Relaxed surfaces of ScF7Kr2 (P4mm)

Miller indices refer to the conventional cell with roughly a = 4.0 Å, c = 11.0 Å. A slab's termination, or an adsorbate's site, needn't be the most stable one. Unless it was free, the lattice is the bulk crystal's, which may come from another functional.

A (211) slab (49 F, 14 Kr and 7 Sc atoms), relaxed in r2SCAN with the first 26 atoms held:
70
Lattice="8.9456 0 0 -3.5782 11.0328 0 0 0 27.2063" pbc="T T F"
F 7.156 2.799 11.446
F 2.684 0.572 11.812
Sc 7.156 0.945 11.75
F 0.895 6.359 11.767
Kr 0.895 4.432 12.084
F 3.578 9.657 12.132
F 0.895 2.599 12.385
Kr 3.578 7.757 12.444
F 5.367 0.717 12.695
F 3.578 5.918 12.746
F 3.578 3.089 13.211
Sc 3.578 1.235 13.516
F 6.262 6.649 13.533
F 8.051 0.862 13.577
Kr 6.262 4.722 13.849
F 0 9.947 13.897
F 6.262 2.889 14.151
Kr 0 8.047 14.21
F 1.789 1.007 14.46
F 0 6.208 14.512
F 0 3.379 14.977
F 4.473 1.152 15.343
Sc 0 1.526 15.281
F 2.684 6.939 15.298
Kr 2.684 5.012 15.615
F 5.367 10.237 15.663
F 2.256 10.801 7.107
F 5.841 4.537 7.296
F 4.218 2.164 7.467
F -0.988 5.871 7.977
Kr 7.442 4.104 8.121
F 6.959 2.233 8.245
Kr 3.588 8.415 8.29
Sc 5.091 0.825 8.48
F -2.578 9.77 8.947
F 0.104 3.746 8.958
F 0.042 10.755 9.206
F 1.808 1.81 9.268
F 2.888 5.643 9.711
Kr 3.717 3.982 9.869
F 6.314 0.325 10.032
Sc 1.772 0.099 10.057
F 4.624 2.277 10.126
F 6.192 5.779 10.184
Kr -2.01 7.461 10.619
F -0.025 0.356 10.975
F -1.287 9.138 11.219
F 2.682 3.163 16.079
Kr 5.357 8.358 16.075
F 7.205 1.293 16.231
F 5.329 6.525 16.451
F 1.56 10.163 16.816
Sc 5.403 1.477 17.131
F 0.82 1.6 17.153
F 5.304 3.387 17.244
F -0.874 7.161 17.187
Kr -1.004 5.369 17.831
F 3.486 1.316 17.925
F 1.769 4.421 18.238
Kr 1.836 8.939 18.29
Sc 2.03 2.553 18.389
F -1.136 3.598 18.511
F 6.068 0.78 18.76
F 5.213 6.783 19.408
Kr 5.241 9.976 19.509
Kr 4.422 5.098 19.55
F 0.389 2.528 19.736
F 3.638 3.324 19.747
F 2.1 7.681 19.657
F 1.767 1.507 20.202

A (110) slab (28 F, 8 Kr and 4 Sc atoms), relaxed in r2SCAN with the first 18 atoms held:
40
Lattice="5.6577 0 0 0 10.8867 0 0 0 26.2153" pbc="T T F"
F 0 2.276 11.693
Kr 0 4.201 11.693
F 2.829 5.472 11.693
F 0 6.065 11.693
Kr 2.829 7.425 11.693
F 0 8.933 11.693
F 2.829 9.282 11.693
Sc 0 10.811 11.693
F 1.414 0.303 13.108
F 4.243 0.303 13.108
F 2.829 2.276 14.522
Kr 2.829 4.201 14.522
F 0 5.472 14.522
F 2.829 6.065 14.522
Kr 0 7.425 14.522
F 2.829 8.933 14.522
F 0 9.282 14.522
Sc 2.829 10.811 14.522
F 2.626 5.391 7.139
F 2.934 0.547 7.568
F 0.863 9.443 8.384
Kr 2.89 4.086 8.482
Kr 0.483 7.544 8.544
F 0.081 5.721 8.724
F 3.359 8.611 8.949
Sc 2.799 10.423 9.101
F 3.155 2.819 9.878
F 4.347 0.176 10.188
F 1.421 0.308 10.321
F 4.25 0.308 15.894
F 1.518 0.176 16.028
F 0.326 2.819 16.337
Sc 5.628 10.423 17.114
F 0.53 8.611 17.267
F 2.91 5.721 17.492
Kr 0.061 4.086 17.734
Kr 3.311 7.544 17.672
F 3.692 9.443 17.832
F 0.105 0.547 18.648
F 5.455 5.391 19.077

A (211) slab (49 F, 14 Kr and 7 Sc atoms), relaxed in r2SCAN with the first 29 atoms held:
70
Lattice="8.9456 0 0 -3.5782 11.0328 0 0 0 28.1407" pbc="T T F"
Sc 7.156 0.945 11.802
F 0.895 6.359 11.819
F 2.684 0.572 11.864
Kr 0.895 4.432 12.136
F 3.578 9.657 12.184
F 0.895 2.599 12.437
Kr 3.578 7.757 12.496
F 5.367 0.717 12.746
F 3.578 5.918 12.798
F 3.578 3.089 13.263
F 8.051 0.862 13.629
Sc 3.578 1.235 13.568
F 6.262 6.649 13.585
Kr 6.262 4.722 13.901
F 0 9.947 13.949
F 6.262 2.889 14.202
Kr 0 8.047 14.261
F 1.789 1.007 14.512
F 0 6.208 14.563
F 0 3.379 15.028
Sc 0 1.526 15.333
F 2.684 6.939 15.35
F 4.473 1.152 15.394
Kr 2.684 5.012 15.667
F 5.367 10.237 15.714
F 2.684 3.179 15.968
Kr 5.367 8.338 16.027
F 7.156 1.297 16.277
F 5.367 6.499 16.329
F 2.025 9.974 7.328
F 5.546 1.82 7.705
F 7.448 4.172 7.945
Kr -0.564 2.589 8.138
F 2.079 5.857 8.059
F 0.451 0.899 8.342
Sc 5.117 0.228 8.582
F 3.119 0.192 8.799
Kr 1.635 7.487 8.849
F 1.112 9.145 9.732
F 1.822 2.628 9.858
F 4.501 5.785 9.898
F 6.482 0.196 10.019
Sc 1.742 0.782 10.144
Kr 4.522 3.904 10.064
F -2.048 9.505 10.132
F 4.505 1.981 10.26
Kr -1.873 7.6 10.533
F -1.735 5.78 10.852
F -0.015 0.471 10.969
F 7.151 2.735 11.245
F 5.428 3.605 16.946
F 0.874 1.537 17.114
Sc 5.38 1.717 17.193
F -0.871 7.131 17.176
F 1.472 10.47 17.451
Kr -0.678 5.316 17.736
F 3.478 1.666 18.038
F -0.462 3.506 18.306
F 2.058 4.402 18.441
Sc 1.773 2.524 18.638
F -2.656 10.011 18.639
F 6.077 1.51 18.933
Kr 0.608 9.938 19.136
Kr 4.764 10.175 19.789
F 6.132 5.272 19.939
F 0.895 1.698 20.053
Kr 4.688 4.094 20.143
F 3.176 2.903 20.398
F -0.205 9.374 20.702
F 3.246 10.223 20.906

A (001) slab (7 F, 2 Kr and 1 Sc atoms), relaxed in r2SCAN with the first 3 atoms held:
10
Lattice="4.0006 0 0 0 4.0006 0 0 0 23.8135" pbc="T T F"
F 2 2 10.646
F 0 0 11.239
Kr 2 2 12.599
F 0 0 7.447
Kr 0 0 9.319
F 0 0 14.125
F 2 2 14.506
Sc 0 0 15.96
F 2 0 16.484
F 0 2 16.484

A (210) slab (49 F, 14 Kr and 7 Sc atoms), relaxed in r2SCAN with the first 30 atoms held:
70
Lattice="8.9456 0 0 0 10.8867 0 0 0 26.5292" pbc="T T F"
F 8.051 1.605 11.028
Kr 8.051 3.462 11.028
F 8.051 5.415 11.028
F 3.578 10.584 11.028
Sc 1.789 0.076 11.923
F 1.789 1.954 11.923
F 1.789 4.822 11.923
Kr 1.789 6.685 11.923
F 1.789 8.611 11.923
F 6.262 10.584 11.923
F 4.473 1.605 12.817
Kr 4.473 3.462 12.817
F 4.473 5.415 12.817
F 0 10.584 12.817
Sc 7.156 0.076 13.712
F 7.156 1.954 13.712
F 7.156 4.822 13.712
Kr 7.156 6.685 13.712
F 7.156 8.611 13.712
F 2.684 10.584 13.712
F 0.895 1.605 14.606
Kr 0.895 3.462 14.606
F 0.895 5.415 14.606
F 5.367 10.584 14.606
Sc 3.578 0.076 15.501
F 3.578 1.954 15.501
F 3.578 4.822 15.501
Kr 3.578 6.685 15.501
F 3.578 8.611 15.501
F 8.051 10.584 15.501
F 4.662 3.038 6.636
F 7.572 0.572 6.673
Kr 6.089 1.826 6.678
F 3.931 7.725 6.924
F 0.793 10.19 7.236
F 7.453 6.772 7.318
Kr 2.398 7.835 8.015
F 2.17 1.367 8.389
F 8.654 2.351 8.39
F 4.641 10.386 8.36
Sc 0.011 0.468 8.472
Kr 6.577 7.66 8.683
Kr 2.592 3.183 8.879
F 0.859 7.848 9.156
F 7.247 10.622 9.231
F 3.052 4.956 9.343
F 5.296 1.84 9.969
Sc 5.366 10.826 10.066
F 5.63 8.549 10.167
F 0.919 10.688 10.159
F 6.605 5.474 16.433
Kr 6.409 3.622 16.486
F 1.869 10.568 16.469
F 6.145 1.693 16.643
F 8.411 8.517 16.994
F 4.538 10.534 17.275
Sc 0.042 10.75 17.306
F 0.091 1.746 17.533
F 1.83 5.03 17.883
Kr 2.581 3.348 18.159
F 7.155 10.735 18.415
Sc 5.504 0.865 18.53
F 3.361 1.583 18.458
Kr 8.495 7.284 18.491
F 0.804 9.95 18.878
F 5.775 2.571 19.23
F 2.45 7.482 19.409
Kr 3.459 9.033 19.714
F 8.538 6.062 19.906
F 4.704 10.654 20.096
